Relaxed structures: P4/nmm BiOF(001) on P63/mmc MoTe2(0001)

5 cells of BiOF(001) on 6 of MoTe2(0001), with [100] along [11-20]; the film is strained by −1.2% and −4.9% in the plane and +3.5% along its normal. The learned potential PET-MAD placed the film on the substrate, for up to three pairs of terminations. DFT then relaxed up to 6 Å on each side of the interface, with the rest of the substrate held and the rest of the film rigid, and the same atoms of each slab alone.

The interface (30 Bi, 30 F, 24 Mo, 30 O and 48 Te atoms), relaxed in r2SCAN+rVV10:
162
Lattice="3.5458 0 0 0 18.4246 0 0 0 60.48" pbc="T T F"
Te 1.768 1.024 7.795
Te 3.541 4.094 7.795
Te 1.768 7.165 7.795
Te 3.541 10.236 7.795
Te 1.768 13.307 7.795
Te 3.541 16.378 7.795
Mo 3.539 2.048 9.585
Mo 1.766 5.119 9.585
Mo 3.539 8.19 9.585
Mo 1.766 11.26 9.585
Mo 3.539 14.331 9.585
Mo 1.766 17.402 9.585
Te 1.767 1.024 11.378
Te 3.54 4.094 11.378
Te 1.767 7.165 11.378
Te 3.54 10.236 11.378
Te 1.767 13.307 11.378
Te 3.54 16.377 11.378
Te 0 2.047 14.856
Te 1.773 5.118 14.856
Te 0 8.189 14.856
Te 1.773 11.259 14.856
Te 0 14.33 14.856
Te 1.773 17.401 14.856
Mo 1.773 1.024 16.652
Mo 0 4.094 16.652
Mo 1.773 7.165 16.652
Mo 0 10.236 16.652
Mo 1.773 13.307 16.652
Mo 0 16.377 16.652
Te 0 2.047 18.447
Te 1.773 5.118 18.447
Te 0 8.189 18.447
Te 1.773 11.259 18.447
Te 0 14.33 18.447
Te 1.773 17.401 18.447
Te 1.773 1.024 21.976
Te 0 4.094 21.976
Te 1.773 7.165 21.976
Te 0 10.236 21.976
Te 1.773 13.307 21.976
Te 0 16.377 21.976
Mo 0 2.047 23.771
Mo 1.773 5.118 23.771
Mo 0 8.189 23.771
Mo 1.773 11.259 23.771
Mo 0 14.33 23.771
Mo 1.773 17.401 23.771
Te 1.773 1.024 25.567
Te 0 4.094 25.567
Te 1.773 7.165 25.567
Te 0 10.236 25.567
Te 1.773 13.307 25.567
Te 0 16.377 25.567
Te 3.544 2.072 29.006
Te 3.542 14.316 29.011
Te 1.754 17.408 28.983
Te 1.764 5.14 29.054
Te 3.54 8.194 29.081
Te 1.765 11.248 29.061
Mo 1.771 1.025 30.782
Mo 3.537 4.093 30.832
Mo 1.771 13.319 30.821
Mo 3.525 16.382 30.774
Mo 1.767 7.168 30.874
Mo 3.538 10.247 30.869
Te 0.004 2.019 32.588
Te 1.761 5.095 32.636
Te 1.764 11.3 32.644
Te 0.001 14.364 32.597
Te 1.745 17.401 32.562
Te 3.54 8.198 32.661
F 2.457 2.688 35.639
F 2.512 6.383 35.643
F 2.515 9.982 35.647
F 2.456 13.669 35.646
F 2.555 17.389 35.667
Bi 0.728 0.807 36.439
Bi 0.726 4.49 36.436
Bi 0.72 8.176 36.436
Bi 0.73 11.863 36.439
Bi 0.725 15.548 36.44
O 0.721 2.65 37.741
O 0.719 13.707 37.743
O 0.737 17.392 37.747
O 2.504 0.808 37.78
O 2.494 4.49 37.783
O 0.726 6.331 37.753
O 2.498 8.176 37.806
O 0.729 10.022 37.757
O 2.499 11.859 37.79
O 2.5 15.547 37.783
Bi 2.495 2.655 39.101
Bi 2.498 6.338 39.099
Bi 2.502 10.014 39.102
Bi 2.494 13.698 39.101
Bi 2.506 17.389 39.101
F 0.728 0.802 39.95
F 0.724 4.46 39.956
F 0.731 8.171 39.961
F 0.725 11.891 39.964
F 0.726 15.56 39.954
F 2.501 2.645 41.937
F 2.501 6.33 41.937
F 2.501 10.015 41.937
F 2.501 13.7 41.937
F 2.501 17.385 41.937
Bi 0.724 0.803 42.799
Bi 0.724 4.488 42.799
Bi 0.724 8.173 42.799
Bi 0.724 11.858 42.799
Bi 0.724 15.543 42.799
O 0.725 2.645 44.118
O 0.725 6.33 44.118
O 0.725 10.015 44.118
O 0.725 13.7 44.118
O 0.725 17.385 44.118
O 2.498 0.803 44.164
O 2.498 4.488 44.164
O 2.498 8.173 44.164
O 2.498 11.858 44.164
O 2.498 15.543 44.164
Bi 2.498 2.645 45.484
Bi 2.498 6.33 45.484
Bi 2.498 10.015 45.484
Bi 2.499 13.7 45.484
Bi 2.499 17.385 45.484
F 0.727 0.802 46.345
F 0.727 4.487 46.345
F 0.727 8.171 46.345
F 0.727 11.856 46.345
F 0.727 15.541 46.345
F 2.49 2.638 48.326
F 2.49 6.323 48.326
F 2.49 10.008 48.326
F 2.49 13.693 48.326
F 2.49 17.378 48.326
Bi 0.712 0.802 49.204
Bi 0.712 4.487 49.204
Bi 0.712 8.172 49.204
Bi 0.712 11.857 49.204
Bi 0.712 15.541 49.204
O 0.713 2.643 50.512
O 0.713 6.328 50.512
O 0.713 10.013 50.512
O 0.713 13.698 50.512
O 0.713 17.383 50.512
O 2.487 0.8 50.557
O 2.487 4.484 50.557
O 2.487 8.169 50.557
O 2.487 11.854 50.557
O 2.487 15.539 50.557
Bi 2.48 2.629 51.874
Bi 2.48 6.314 51.874
Bi 2.48 9.999 51.874
Bi 2.48 13.684 51.874
Bi 2.48 17.369 51.874
F 0.727 0.829 52.685
F 0.727 4.514 52.685
F 0.727 8.199 52.685
F 0.727 11.884 52.685
F 0.727 15.569 52.685

The strained slab of P4/nmm BiOF(001) alone (30 Bi, 30 F and 30 O atoms), relaxed in r2SCAN+rVV10:
90
Lattice="3.5458 0 0 0 18.4246 0 0 0 30.24" pbc="T T F"
F 2.493 2.691 6.609
F 2.492 6.375 6.608
F 2.492 10.06 6.606
F 2.49 13.744 6.609
F 2.491 17.43 6.609
Bi 0.717 0.779 7.407
Bi 0.718 4.465 7.405
Bi 0.717 8.149 7.405
Bi 0.717 11.836 7.405
Bi 0.715 15.519 7.404
O 0.718 2.643 8.717
O 0.719 6.326 8.718
O 0.718 10.011 8.716
O 0.716 13.697 8.718
O 0.717 17.379 8.719
O 2.49 0.799 8.759
O 2.492 4.485 8.757
O 2.491 8.17 8.757
O 2.49 11.856 8.758
O 2.488 15.541 8.757
Bi 2.49 2.637 10.072
Bi 2.491 6.323 10.071
Bi 2.49 10.008 10.069
Bi 2.488 13.693 10.07
Bi 2.49 17.376 10.072
F 0.72 0.805 10.927
F 0.719 4.492 10.93
F 0.719 8.179 10.928
F 0.715 11.86 10.928
F 0.72 15.545 10.929
F 2.503 2.644 12.919
F 2.503 6.329 12.919
F 2.503 10.014 12.919
F 2.503 13.699 12.919
F 2.503 17.384 12.919
Bi 0.726 0.802 13.782
Bi 0.726 4.487 13.782
Bi 0.726 8.172 13.782
Bi 0.726 11.857 13.782
Bi 0.726 15.542 13.782
O 2.5 0.802 15.146
O 0.727 2.644 15.101
O 2.5 4.487 15.146
O 0.727 6.329 15.101
O 2.5 8.172 15.146
O 0.727 10.014 15.101
O 2.5 11.857 15.146
O 0.727 13.699 15.101
O 2.5 15.542 15.146
O 0.727 17.384 15.101
Bi 2.501 2.644 16.466
Bi 2.501 6.329 16.466
Bi 2.501 10.014 16.466
Bi 2.501 13.699 16.466
Bi 2.501 17.384 16.466
F 0.729 0.8 17.328
F 0.729 4.485 17.328
F 0.729 8.17 17.328
F 0.729 11.855 17.328
F 0.729 15.54 17.328
F 2.493 2.637 19.309
F 2.493 6.322 19.309
F 2.493 10.007 19.309
F 2.493 13.692 19.309
F 2.493 17.377 19.309
Bi 0.714 0.801 20.186
Bi 0.714 4.486 20.186
Bi 0.714 8.171 20.186
Bi 0.714 11.855 20.186
Bi 0.714 15.54 20.186
O 2.489 0.798 21.54
O 0.715 2.642 21.494
O 2.489 4.483 21.54
O 0.715 6.327 21.494
O 2.489 8.168 21.54
O 0.715 10.012 21.494
O 2.489 11.853 21.54
O 0.715 13.697 21.494
O 2.489 15.538 21.54
O 0.715 17.382 21.494
Bi 2.482 2.628 22.856
Bi 2.482 6.313 22.856
Bi 2.482 9.998 22.856
Bi 2.482 13.683 22.856
Bi 2.482 17.368 22.856
F 0.729 0.828 23.667
F 0.729 4.513 23.667
F 0.729 8.198 23.667
F 0.729 11.883 23.667
F 0.729 15.568 23.667
